Relaxed structures: AlAs/Zn0.6875Cd0.3125S on GaAs(110)

Each layer is strained to the substrate's lattice, and an alloy is one quasirandom cell.

A superlattice of the two layers (Al32As32Cd10S32Zn22), relaxed in r2SCAN:
128
Lattice="7.9917 0 0 0 11.302 0 0 0 31.3813" pbc="T T T"
Al 3.993 0.148 1.017
As 2.005 4.281 1.027
As 5.984 4.273 1.016
Al 7.989 5.656 0.994
Al 0 0.157 1.1
Al 3.997 5.671 1.074
As 1.991 10.076 1.099
As 5.998 10.086 1.129
As 3.994 1.551 3.03
As 3.996 7.188 3.008
As 7.99 7.176 2.952
Al 1.995 8.611 3.047
As 0.002 1.565 3.085
Al 2.001 2.967 3.075
Al 5.991 2.963 3.069
Al 5.996 8.613 3.062
Al 3.996 0.118 5.028
Al 0 5.801 5.009
Al 3.997 5.802 5.039
Al 0.001 0.118 5.057
As 2 4.389 5.062
As 5.993 4.386 5.059
As 1.997 10 5.066
As 5.996 10.004 5.074
As 0.002 1.547 7.046
As 3.996 1.542 7.032
As 0.001 7.192 7.037
Al 2 2.963 7.057
Al 5.994 2.963 7.057
As 3.997 7.197 7.051
Al 1.998 8.607 7.076
Al 5.996 8.607 7.076
Al 0.002 0.14 9.048
Al 3.996 0.141 9.048
Al 0.002 5.781 9.047
Al 3.997 5.78 9.047
As 2 4.366 9.066
As 5.994 4.365 9.07
As 1.998 10.024 9.075
As 5.996 10.028 9.066
As 0.002 1.549 11.043
As 3.997 7.195 11.041
As 3.995 1.544 11.058
Al 2 2.964 11.078
Al 5.994 2.961 11.083
As 0.001 7.19 11.056
Al 1.998 8.61 11.081
Al 5.996 8.608 11.06
Al 0.001 0.14 13.036
Al 4 5.799 13.048
Al 3.997 0.138 13.065
As 2.001 4.379 13.087
As 5.993 4.369 13.1
Al 7.99 5.796 13.076
As 1.997 10.014 13.098
As 5.996 10.017 13.063
As 0.004 1.525 15.031
Al 5.995 8.577 15.041
As 3.992 1.513 15.083
Al 2 2.914 15.052
Al 5.992 2.917 15.083
As 4 7.165 15.061
As 7.987 7.155 15.112
Al 1.996 8.559 15.078
Zn 3.973 5.584 16.885
S 5.996 9.956 16.892
Zn 0.024 11.28 16.871
S 2.001 4.183 16.991
S 5.987 4.214 17.015
Zn 0.024 5.595 16.974
S 1.992 9.854 17.009
Zn 3.971 11.295 16.963
S 7.987 1.398 18.738
Zn 1.983 2.658 18.831
Zn 5.994 2.665 18.837
S 3.882 6.917 18.809
Zn 2.01 8.324 18.846
Cd 6.012 8.284 18.825
S 3.988 1.358 18.903
S 0.127 6.855 18.977
S 2.115 9.794 20.679
S 1.884 3.931 20.797
S 6.112 3.962 20.792
Cd 3.983 5.346 20.783
Zn 0.026 5.372 20.814
S 5.872 9.891 20.775
Cd 0.022 11.234 20.792
Zn 3.974 11.265 20.801
S 3.978 1.335 22.739
S 7.991 6.716 22.741
Cd 1.988 8.314 22.738
S 0.001 1.395 22.849
Zn 1.988 2.658 22.764
Zn 5.988 2.672 22.768
S 4.001 6.796 22.838
Cd 6.008 8.319 22.75
S 2.009 4.074 24.647
S 6 10.004 24.644
S 5.977 4.107 24.658
Zn 0.022 5.398 24.681
Zn 3.972 5.401 24.681
S 1.984 9.9 24.726
Zn 0.018 11.242 24.672
Zn 3.975 11.253 24.666
S 7.988 1.408 26.475
Zn 1.987 2.658 26.521
Zn 5.99 2.665 26.515
S 3.882 6.904 26.473
Zn 2.007 8.333 26.51
Cd 6.011 8.292 26.526
S 3.987 1.358 26.568
S 0.122 6.83 26.574
S 2.114 9.784 28.352
S 1.886 3.939 28.478
S 6.108 3.979 28.455
Zn 0.026 5.369 28.454
Cd 3.979 5.358 28.482
S 5.872 9.887 28.484
Cd 0.025 11.216 28.514
Zn 3.972 11.24 28.461
S 3.984 1.365 30.407
S -0.001 6.785 30.359
Zn 2.001 2.768 30.523
Zn 5.982 2.776 30.491
S 3.996 6.871 30.52
Cd 1.977 8.436 30.505
S 7.99 1.437 30.571
Cd 6.016 8.431 30.557
